Relaxed structures: P-3m1 Ta2C(0001) on Fm-3m YSe(100)

12 cells of Ta2C(0001) on 6 of YSe(100), with [11-20] along [01-3]; the film is strained by +2.9% and −3.9% in the plane and +0.6% along its normal. The learned potential PET-MAD placed the film on the substrate, for up to three pairs of terminations. DFT then relaxed up to 6 Å on each side of the interface, with the rest of the substrate held and the rest of the film rigid, and the same atoms of each slab alone.

The interface (36 C, 30 Se, 72 Ta and 30 Y atoms), relaxed in r2SCAN+rVV10:
168
Lattice="4.0599 8.1197 0 -8.1197 8.1197 0 0 0 40.32" pbc="T T F"
Se -2.03 6.088 6.76
Se 2.03 6.088 6.76
Se -6.09 10.147 6.76
Se -2.03 10.147 6.76
Se 2.03 10.147 6.76
Se -2.03 14.207 6.76
Y 0 4.057 7.157
Y -4.06 8.117 7.157
Y 0 8.117 7.157
Y -4.06 12.177 7.157
Y 0 12.177 7.157
Y -4.06 16.236 7.157
Y -2.03 6.083 9.734
Y 2.03 6.084 9.734
Y -6.09 10.143 9.734
Y -2.03 10.143 9.734
Y 2.03 10.143 9.734
Y -2.03 14.203 9.734
Se -0.001 4.055 9.88
Se -4.061 8.115 9.88
Se -0.001 8.115 9.88
Se -4.061 12.175 9.88
Se -0.001 12.175 9.88
Se -4.061 16.235 9.88
Y 0 0 12.672
Se -2.03 2.03 12.672
Y -4.06 4.06 12.672
Y 0 4.06 12.672
Se -6.09 6.09 12.672
Se -2.03 6.09 12.672
Se 2.03 6.09 12.672
Y -4.06 8.12 12.672
Y 0 8.12 12.672
Se -6.09 10.15 12.672
Se -2.03 10.15 12.672
Y -4.06 12.18 12.672
Se 0 0.012 15.511
Se 0.003 4.081 15.53
Se -4.075 8.136 15.493
Se 0.023 8.134 15.497
Se -4.055 12.182 15.532
Y -1.995 2.063 15.602
Se -4.058 4.065 15.567
Y -2.013 6.096 15.592
Y -2.049 10.159 15.63
Y -2.046 14.207 15.581
Y 2.042 6.071 15.762
Y -6.098 10.189 15.77
Y -4.021 8.083 18.345
Y 0.113 4.067 18.415
Se -6.051 6.142 18.354
Se -2.036 6.086 18.384
Y -8.069 8.159 18.38
Y -0.085 8.183 18.351
Se 2.022 10.132 18.389
Y -4.134 12.346 18.419
Se -2.057 10.207 18.457
Y -4.067 4.077 18.555
Se 1.976 6.252 18.77
Se -5.992 10.163 18.912
Ta -5.755 6.66 21.058
Ta -2.687 6.683 21.087
Ta 0.384 6.693 21.148
Ta 1.701 9.439 21.095
Ta -1.361 9.454 21.11
Ta -4.734 14.821 21.148
Ta -7.437 9.436 21.184
Ta -4.396 9.438 21.164
Ta -6.083 12.096 21.178
Ta -1.032 4.013 21.271
Ta -2.994 12.107 21.26
Ta 0.027 12.136 21.394
C -4.173 5.848 22.44
C -1.122 5.818 22.41
C 1.921 5.783 22.412
C -5.862 8.497 22.368
C -2.819 8.502 22.37
C 0.227 8.515 22.372
C 3.264 8.502 22.403
C -4.513 11.214 22.445
C -3.159 13.925 22.409
C -2.47 3.051 22.488
C 0.563 3.099 22.453
C -1.46 11.176 22.495
Ta -7.332 7.596 23.646
Ta -4.302 7.604 23.627
Ta -1.259 7.599 23.62
Ta 1.792 7.592 23.646
Ta -0.908 2.163 23.679
Ta -2.593 4.917 23.716
Ta 0.443 4.901 23.681
Ta -5.989 10.294 23.685
Ta -2.949 10.286 23.688
Ta 0.108 10.27 23.696
Ta -4.637 13.018 23.666
Ta -1.593 13.029 23.704
Ta 0.572 1.24 26.118
Ta -1.119 3.947 26.118
Ta 1.925 3.947 26.118
Ta -5.856 6.653 26.118
Ta -2.811 6.653 26.118
Ta 0.234 6.653 26.118
Ta 3.279 6.653 26.118
Ta -4.503 9.36 26.118
Ta -1.458 9.36 26.118
Ta 1.587 9.36 26.118
Ta -3.149 12.067 26.118
Ta -0.104 12.067 26.118
C -2.589 3.044 27.381
C 0.456 3.044 27.381
C -4.281 5.751 27.381
C -1.236 5.751 27.381
C 1.809 5.751 27.381
C -5.972 8.457 27.381
C -2.927 8.457 27.381
C 0.117 8.457 27.381
C 3.162 8.457 27.381
C -4.619 11.164 27.381
C -1.574 11.164 27.381
C -3.266 13.87 27.381
Ta -1.011 2.14 28.645
Ta -2.703 4.846 28.645
Ta 0.342 4.846 28.645
Ta -7.439 7.553 28.645
Ta -4.394 7.553 28.645
Ta -1.349 7.553 28.645
Ta 1.696 7.553 28.645
Ta -6.086 10.259 28.645
Ta -3.041 10.259 28.645
Ta 0.004 10.259 28.645
Ta -4.733 12.966 28.645
Ta -1.688 12.966 28.645
Ta 0.495 1.196 31.062
Ta -1.197 3.903 31.062
Ta 1.848 3.903 31.062
Ta -5.933 6.609 31.062
Ta -2.888 6.609 31.062
Ta 0.157 6.609 31.062
Ta 3.202 6.609 31.062
Ta -4.58 9.316 31.062
Ta -1.535 9.316 31.062
Ta 1.51 9.316 31.062
Ta -3.227 12.023 31.062
Ta -0.182 12.023 31.062
C -2.668 3 32.324
C 0.377 3 32.324
C -4.36 5.707 32.324
C -1.315 5.707 32.324
C 1.73 5.707 32.324
C -6.051 8.413 32.324
C -3.006 8.413 32.324
C 0.039 8.413 32.324
C 3.083 8.413 32.324
C -4.698 11.12 32.324
C -1.653 11.12 32.324
C -3.345 13.826 32.324
Ta -1.085 2.099 33.599
Ta -2.777 4.806 33.599
Ta 0.268 4.806 33.599
Ta -7.513 7.513 33.599
Ta -4.468 7.513 33.599
Ta -1.424 7.513 33.599
Ta 1.621 7.513 33.599
Ta -6.16 10.219 33.599
Ta -3.115 10.219 33.599
Ta -0.07 10.219 33.599
Ta -4.807 12.926 33.599
Ta -1.762 12.926 33.599

The strained slab of P-3m1 Ta2C(0001) alone (36 C and 72 Ta atoms), relaxed in r2SCAN+rVV10:
108
Lattice="4.0599 8.1197 0 -8.1197 8.1197 0 0 0 25.6" pbc="T T F"
Ta -3.991 4.042 6.605
Ta -0.947 4.042 6.605
Ta -5.683 6.748 6.605
Ta -2.638 6.748 6.605
Ta 0.407 6.748 6.605
Ta -7.375 9.455 6.605
Ta -4.33 9.455 6.605
Ta -1.285 9.455 6.605
Ta 1.76 9.455 6.605
Ta -6.021 12.161 6.605
Ta -2.976 12.161 6.605
Ta -4.668 14.868 6.605
C -2.419 3.134 7.832
C 0.625 3.134 7.832
C -4.111 5.841 7.832
C -1.066 5.841 7.832
C 1.979 5.841 7.832
C -5.803 8.548 7.832
C -2.758 8.548 7.832
C 0.287 8.548 7.832
C 3.332 8.548 7.832
C -4.449 11.254 7.832
C -1.404 11.254 7.832
C -3.096 13.961 7.832
Ta -0.85 2.226 9.083
Ta -2.542 4.933 9.083
Ta 0.503 4.933 9.083
Ta -7.278 7.639 9.083
Ta -4.234 7.639 9.083
Ta -1.189 7.639 9.083
Ta 1.856 7.639 9.083
Ta -5.925 10.346 9.083
Ta -2.88 10.346 9.083
Ta 0.165 10.346 9.083
Ta -4.572 13.052 9.083
Ta -1.527 13.052 9.083
Ta 0.617 1.271 11.537
Ta -1.074 3.978 11.537
Ta 1.971 3.978 11.537
Ta -5.811 6.684 11.537
Ta -2.766 6.684 11.537
Ta 0.279 6.684 11.537
Ta 3.324 6.684 11.537
Ta -4.457 9.391 11.537
Ta -1.412 9.391 11.537
Ta 1.632 9.391 11.537
Ta -3.104 12.098 11.537
Ta -0.059 12.098 11.537
C -2.544 3.075 12.8
C 0.501 3.075 12.8
C -4.235 5.782 12.8
C -1.19 5.782 12.8
C 1.854 5.782 12.8
C -5.927 8.488 12.8
C -2.882 8.488 12.8
C 0.163 8.488 12.8
C 3.208 8.488 12.8
C -4.574 11.195 12.8
C -1.529 11.195 12.8
C -3.22 13.901 12.8
Ta -0.966 2.171 14.064
Ta -2.657 4.877 14.064
Ta 0.388 4.877 14.064
Ta -7.394 7.584 14.064
Ta -4.349 7.584 14.064
Ta -1.304 7.584 14.064
Ta 1.741 7.584 14.064
Ta -6.04 10.29 14.064
Ta -2.996 10.29 14.064
Ta 0.049 10.29 14.064
Ta -4.687 12.997 14.064
Ta -1.642 12.997 14.064
Ta 0.54 1.227 16.481
Ta -1.151 3.934 16.481
Ta 1.894 3.934 16.481
Ta -5.888 6.64 16.481
Ta -2.843 6.64 16.481
Ta 0.202 6.64 16.481
Ta 3.247 6.64 16.481
Ta -4.535 9.347 16.481
Ta -1.49 9.347 16.481
Ta 1.555 9.347 16.481
Ta -3.181 12.054 16.481
Ta -0.136 12.054 16.481
C -2.623 3.031 17.743
C 0.422 3.031 17.743
C -4.314 5.738 17.743
C -1.269 5.738 17.743
C 1.775 5.738 17.743
C -6.006 8.444 17.743
C -2.961 8.444 17.743
C 0.084 8.444 17.743
C 3.129 8.444 17.743
C -4.653 11.151 17.743
C -1.608 11.151 17.743
C -3.299 13.857 17.743
Ta -1.04 2.13 19.019
Ta -2.731 4.837 19.019
Ta 0.313 4.837 19.019
Ta -7.468 7.543 19.019
Ta -4.423 7.543 19.019
Ta -1.378 7.543 19.019
Ta 1.667 7.544 19.019
Ta -6.115 10.25 19.019
Ta -3.07 10.25 19.019
Ta -0.025 10.25 19.019
Ta -4.761 12.957 19.019
Ta -1.717 12.957 19.019
